Relaxed structures from a DFT study of Ge on Ta's site in TaC (Fm-3m)

They can include metastable forms and reference structures, such as a clean host or a free molecule. Learned potentials proposed many of the starting structures, and made any amorphous part.

A periodic cell (C64GeTa63), relaxed in PBEsol:
128
Lattice="0 8.8778 8.8778 8.8778 0 8.8778 8.8778 8.8778 0" pbc="T T T"
Ta 2.224 0.001 2.226
C 2.218 2.222 2.22
Ta 4.434 2.218 2.216
C 4.437 4.44 2.218
Ta 6.659 4.443 2.216
C 6.655 6.659 2.22
Ta 8.876 6.653 2.226
C 8.876 8.879 2.175
Ta 4.437 0.001 4.439
C 4.437 2.22 4.438
Ta 6.659 2.218 4.441
C 2.217 4.44 4.438
Ta 4.437 4.44 4.439
C 6.656 4.44 4.438
Ta 8.876 4.44 4.438
C 4.437 6.66 4.439
Ta 6.659 6.663 4.435
C 8.876 6.664 4.443
Ta 11.092 6.663 4.436
C 6.66 8.879 4.443
C 11.091 8.879 4.442
Ta 6.659 11.096 4.435
C 8.876 11.095 4.443
Ta 11.092 11.096 4.436
Ta 8.876 8.88 4.454
Ta 6.649 0.001 6.651
C 6.655 2.222 6.657
Ta 8.876 2.228 6.651
C 4.437 4.44 6.658
Ta 6.66 4.437 6.661
C 8.876 4.445 6.662
Ta 11.092 4.437 6.661
C 2.218 6.659 6.657
Ta 4.434 6.663 6.661
C 6.652 6.655 6.653
Ta 8.875 6.661 6.659
C 11.099 6.656 6.654
Ta 13.318 6.663 6.661
C 4.441 8.879 6.662
Ta 6.657 8.879 6.66
C 8.876 8.879 6.662
Ta 11.094 8.88 6.658
C 13.31 8.879 6.662
C 6.652 11.103 6.653
Ta 8.876 11.097 6.659
C 11.099 11.103 6.654
Ta 13.317 11.096 6.661
Ta 6.659 13.322 6.661
C 8.876 13.314 6.662
Ta 11.092 13.321 6.661
Ge 8.876 0.001 8.878
Ta 6.649 2.228 8.877
C 8.876 2.176 8.877
Ta 11.102 2.228 8.877
Ta 4.437 4.44 8.877
C 6.66 4.445 8.877
C 11.091 4.445 8.877
Ta 13.315 4.44 8.877
Ta 8.876 4.455 8.877
Ta 2.224 6.653 8.878
C 4.441 6.664 8.877
Ta 6.657 6.661 8.877
C 8.876 6.664 8.878
Ta 11.095 6.66 8.877
C 13.31 6.664 8.877
Ta 15.527 6.653 8.878
C 2.173 8.879 8.877
Ta 4.452 8.879 8.877
C 6.66 8.879 8.877
Ta 8.874 8.879 8.876
C 11.091 8.879 8.878
Ta 13.301 8.88 8.877
C 15.58 8.879 8.877
C 4.441 11.095 8.877
Ta 6.657 11.097 8.877
C 8.876 11.095 8.878
Ta 11.095 11.099 8.877
C 13.31 11.094 8.877
C 6.66 13.314 8.877
Ta 8.876 13.304 8.878
C 11.091 13.314 8.877
C 8.876 15.583 8.877
Ta 8.876 2.228 11.103
Ta 6.659 4.437 11.094
C 8.876 4.445 11.093
Ta 11.093 4.438 11.094
Ta 4.433 6.663 11.094
C 6.652 6.656 11.101
Ta 8.876 6.66 11.096
C 11.099 6.656 11.101
Ta 13.317 6.663 11.094
C 4.441 8.879 11.093
Ta 6.658 8.88 11.095
C 8.876 8.879 11.092
Ta 11.094 8.879 11.097
C 13.31 8.879 11.092
Ta 15.527 8.88 11.103
C 6.652 11.103 11.101
Ta 8.875 11.098 11.096
C 11.099 11.103 11.101
Ta 13.318 11.096 11.094
C 15.533 11.099 11.098
C 8.876 13.314 11.093
Ta 11.093 13.322 11.093
C 13.314 13.318 11.096
C 11.096 15.537 11.098
Ta 8.876 4.44 13.316
Ta 6.659 6.663 13.319
C 8.876 6.664 13.312
Ta 11.093 6.663 13.319
C 6.66 8.879 13.312
Ta 8.876 8.879 13.302
C 11.091 8.879 13.312
Ta 13.314 8.879 13.315
C 8.876 11.095 13.312
Ta 11.092 11.096 13.319
C 13.315 11.098 13.316
C 11.095 13.318 13.316
Ta 13.315 13.318 13.316
C 15.534 13.318 13.316
C 13.314 15.538 13.316
Ta 8.876 6.653 15.528
Ta 11.102 8.879 15.528
C 11.096 11.099 15.535
Ta 13.311 11.096 15.539
C 13.314 13.318 15.536
C 15.533 15.537 15.535
C 8.876 8.879 15.58
